Relaxed structures: NbPt2

The outermost plane of Nb on both faces of a (110) film of NbPt2 was replaced by Ti, Hf or Ta. The film has 12 atoms in its cell. They relaxed, at the in-plane lattice that an earlier step gave it.

A (110) film of NbPt2, about 10 Å thick, relaxed in PBEsol (VASP):
12
Lattice="4.7781 0 0 -2.3891 4.1904 0 0 0 20.1672" pbc="T T F"
Nb 2.389 0 6.568
Pt 0 1.357 6.567
Pt 2.389 2.833 6.567
Nb 0 0 8.861
Pt 2.389 1.348 8.9
Pt 0 2.842 8.9
Nb 2.389 0 11.306
Pt 0 1.348 11.268
Pt 2.389 2.842 11.268
Nb 0 0 13.599
Pt 2.389 1.357 13.6
Pt 0 2.833 13.6

A (110) film of NbPt2, about 10 Å thick, relaxed in r2SCAN (our DFT code):
12
Lattice="4.7781 0 0 -2.3891 4.1904 0 0 0 20.1672" pbc="T T F"
Nb 2.389 0 6.533
Pt 0 1.358 6.528
Pt 2.389 2.833 6.528
Nb 0 0 8.846
Pt 2.389 1.348 8.89
Pt 0 2.842 8.89
Nb 2.389 0 11.321
Pt 0 1.348 11.277
Pt 2.389 2.842 11.277
Nb 0 0 13.635
Pt 2.389 1.358 13.639
Pt 0 2.833 13.639

A (110) film of NbPt2, about 10 Å thick, with Ti for the outermost Nb, relaxed in PBEsol (VASP):
12
Lattice="4.7781 0 0 -2.3891 4.1904 0 0 0 20.0359" pbc="T T F"
Pt 0 1.335 6.53
Pt 2.389 2.855 6.53
Ti 2.389 0 6.554
Nb 0 0 8.797
Pt 2.389 1.346 8.816
Pt 0 2.845 8.816
Nb 2.389 0 11.239
Pt 0 1.346 11.22
Pt 2.389 2.845 11.22
Ti 0 0 13.482
Pt 2.389 1.335 13.506
Pt 0 2.855 13.506

A (110) film of NbPt2, about 10 Å thick, with Ti for the outermost Nb, relaxed in r2SCAN (our DFT code):
12
Lattice="4.7781 0 0 -2.3891 4.1904 0 0 0 20.0359" pbc="T T F"
Ti 2.389 0 6.525
Pt 0 1.337 6.49
Pt 2.389 2.854 6.49
Nb 0 0 8.78
Pt 2.389 1.347 8.805
Pt 0 2.843 8.805
Pt 0 1.347 11.231
Pt 2.389 2.843 11.231
Nb 2.389 0 11.256
Ti 0 0 13.511
Pt 2.389 1.337 13.546
Pt 0 2.854 13.546

A (110) film of NbPt2, about 10 Å thick, with Hf for the outermost Nb, relaxed in PBEsol (VASP):
12
Lattice="4.7781 0 0 -2.3891 4.1904 0 0 0 20.0359" pbc="T T F"
Hf 2.389 0 6.429
Pt 0 1.344 6.495
Pt 2.389 2.846 6.495
Nb 0 0 8.801
Pt 2.389 1.35 8.824
Pt 0 2.84 8.824
Nb 2.389 0 11.235
Pt 0 1.35 11.212
Pt 2.389 2.84 11.212
Pt 2.389 1.344 13.54
Pt 0 2.846 13.54
Hf 0 0 13.607

A (110) film of NbPt2, about 10 Å thick, with Hf for the outermost Nb, relaxed in r2SCAN (our DFT code):
12
Lattice="4.7781 0 0 -2.3891 4.1904 0 0 0 20.0359" pbc="T T F"
Hf 2.389 0 6.39
Pt 0 1.346 6.452
Pt 2.389 2.845 6.452
Nb 0 0 8.785
Pt 2.389 1.351 8.813
Pt 0 2.839 8.813
Pt 0 1.351 11.223
Pt 2.389 2.839 11.223
Nb 2.389 0 11.251
Hf 0 0 13.646
Pt 2.389 1.346 13.584
Pt 0 2.845 13.584

A (110) film of NbPt2, about 10 Å thick, with Ta for the outermost Nb, relaxed in PBEsol (VASP):
12
Lattice="4.7781 0 0 -2.3891 4.1904 0 0 0 20.0359" pbc="T T F"
Ta 2.389 0 6.526
Pt 0 1.358 6.492
Pt 2.389 2.832 6.492
Nb 0 0 8.787
Pt 2.389 1.349 8.832
Pt 0 2.841 8.832
Nb 2.389 0 11.249
Pt 0 1.349 11.204
Pt 2.389 2.841 11.204
Ta 0 0 13.51
Pt 2.389 1.358 13.544
Pt 0 2.832 13.544

A (110) film of NbPt2, about 10 Å thick, with Ta for the outermost Nb, relaxed in r2SCAN (our DFT code):
12
Lattice="4.7781 0 0 -2.3891 4.1904 0 0 0 20.0359" pbc="T T F"
Ta 2.389 0 6.498
Pt 0 1.359 6.453
Pt 2.389 2.832 6.453
Nb 0 0 8.772
Pt 2.389 1.349 8.821
Pt 0 2.841 8.821
Pt 0 1.349 11.215
Pt 2.389 2.841 11.215
Nb 2.389 0 11.264
Ta 0 0 13.538
Pt 2.389 1.359 13.583
Pt 0 2.832 13.583
